Relaxed structures: Pm-3m KMgF3(100) on Fd-3m Ge(100)

1 cell of KMgF3(100) on 1 of Ge(100), with [001] along [011]; the film is strained by +1.3% and +1.3% in the plane and −0.5% along its normal. The learned potential PET-MAD placed the film on the substrate, for up to three pairs of terminations. DFT then relaxed up to 6 Å on each side of the interface, with the rest of the substrate held and the rest of the film rigid, and the same atoms of each slab alone.

The interface (15 F, 16 Ge, 2 H, 5 K and 5 Mg atoms), relaxed in r2SCAN+rVV10:
43
Lattice="4.0008 0 0 0 4.0008 0 0 0 56" pbc="T T F"
H 1.194 2.016 7.114
H 2.812 2.007 7.119
Ge 0.005 2.009 8.058
Ge 0.003 0.008 9.435
Ge 2.004 0.005 10.845
Ge 2.001 2.005 12.265
Ge 0 2 13.682
Ge 0 0 15.097
Ge 2 0 16.511
Ge 2 2 17.926
Ge 0 2 19.34
Ge 0 0 20.755
Ge 2 0 22.169
Ge 2 2 23.584
Ge 0.003 1.999 25.002
Ge 3.987 3.999 26.433
Ge 1.96 3.997 27.908
Ge 2.946 1.996 29.013
F 2.131 1.994 31.208
K 0.307 3.993 31.268
F 0.216 1.992 33.2
Mg 2.222 1.993 33.184
F 2.234 3.993 33.193
F 2.215 1.993 35.156
K 0.219 3.992 35.161
F 0.216 1.992 37.125
Mg 2.216 1.992 37.125
F 2.216 3.993 37.125
F 2.216 1.992 39.091
K 0.216 3.993 39.091
F 0.216 1.992 41.056
Mg 2.216 1.992 41.056
F 2.216 3.993 41.056
F 2.216 1.992 43.021
K 0.216 3.993 43.021
F 0.214 1.993 44.998
Mg 2.217 1.994 44.987
F 2.214 3.993 44.996
F 2.214 1.993 46.957
K 0.213 3.992 47.017
Mg 2.214 1.992 48.885
F 0.213 1.993 48.993
F 2.21 3.992 48.996

The strained slab of Pm-3m KMgF3(100) alone (15 F, 5 K and 5 Mg atoms), relaxed in r2SCAN+rVV10:
25
Lattice="4.0008 0 0 0 4.0008 0 0 0 32" pbc="T T F"
F 2.21 1.988 7.107
K 0.211 3.987 7.199
F 0.21 1.988 9.094
Mg 2.211 1.988 9.066
F 2.21 3.988 9.094
F 2.211 1.988 11.05
K 0.211 3.988 11.066
F 0.212 1.988 13.024
Mg 2.212 1.988 13.024
F 2.212 3.989 13.024
F 2.212 1.988 14.989
K 0.212 3.989 14.989
F 0.212 1.988 16.955
Mg 2.212 1.988 16.955
F 2.212 3.989 16.955
F 2.212 1.988 18.92
K 0.212 3.989 18.92
F 0.21 1.989 20.896
Mg 2.213 1.99 20.886
F 2.21 3.989 20.895
F 2.21 1.989 22.856
K 0.209 3.988 22.916
Mg 2.209 1.988 24.784
F 0.209 1.989 24.892
F 2.205 3.988 24.894

The interface (15 F, 16 Ge, 2 H, 5 K and 5 Mg atoms), relaxed in r2SCAN+rVV10:
43
Lattice="4.0008 0 0 0 4.0008 0 0 0 56" pbc="T T F"
H 1.194 2.016 6.91
H 2.812 2.007 6.915
Ge 0.005 2.009 7.854
Ge 0.003 0.008 9.231
Ge 2.004 0.005 10.64
Ge 2.001 2.005 12.062
Ge 0 2 13.478
Ge 0 0 14.893
Ge 2 0 16.307
Ge 2 2 17.722
Ge 0 2 19.136
Ge 0 0 20.551
Ge 2 0 21.965
Ge 2 2 23.38
Ge 0.002 2.003 24.802
Ge 0.023 0.003 26.235
Ge 2.058 0.003 27.71
Ge 1.172 2.004 28.855
F 2.071 2.007 31.231
F 0.056 0.008 31.439
Mg 0.043 2.008 31.395
K 2.062 0.008 33.303
F 0.066 2.009 33.34
F 0.072 0.009 35.307
Mg 0.071 2.01 35.31
F 2.072 2.01 35.3
K 2.075 0.009 37.278
F 0.075 2.01 37.278
F 0.075 0.009 39.244
Mg 0.075 2.01 39.244
F 2.075 2.01 39.244
K 2.075 0.009 41.209
F 0.075 2.01 41.209
F 0.075 0.009 43.175
Mg 0.075 2.01 43.175
F 2.075 2.01 43.175
K 2.072 0.006 45.132
F 0.074 2.01 45.147
F 0.074 0.01 47.11
Mg 0.072 2.01 47.127
F 2.074 2.01 47.109
K 2.075 0.008 49.001
F 0.072 2.011 49.092

The strained slab of Pm-3m KMgF3(100) alone (15 F, 5 K and 5 Mg atoms), relaxed in r2SCAN+rVV10:
25
Lattice="4.0008 0 0 0 4.0008 0 0 0 32" pbc="T T F"
F 0.103 0.015 7.108
F 2.105 2.015 7.11
Mg 0.105 2.015 7.216
K 2.107 0.014 9.084
F 0.106 2.015 9.144
F 0.106 0.015 11.104
Mg 0.108 2.016 11.111
F 2.108 2.015 11.103
K 2.109 0.014 13.079
F 0.108 2.015 13.079
F 0.108 0.014 15.044
Mg 0.108 2.015 15.044
F 2.109 2.015 15.044
K 2.109 0.014 17.009
F 0.108 2.015 17.009
F 0.108 0.014 18.975
Mg 0.108 2.015 18.975
F 2.109 2.015 18.975
K 2.106 0.011 20.932
F 0.107 2.015 20.947
F 0.108 0.015 22.91
Mg 0.105 2.015 22.927
F 2.107 2.015 22.91
K 2.108 0.013 24.802
F 0.105 2.015 24.892
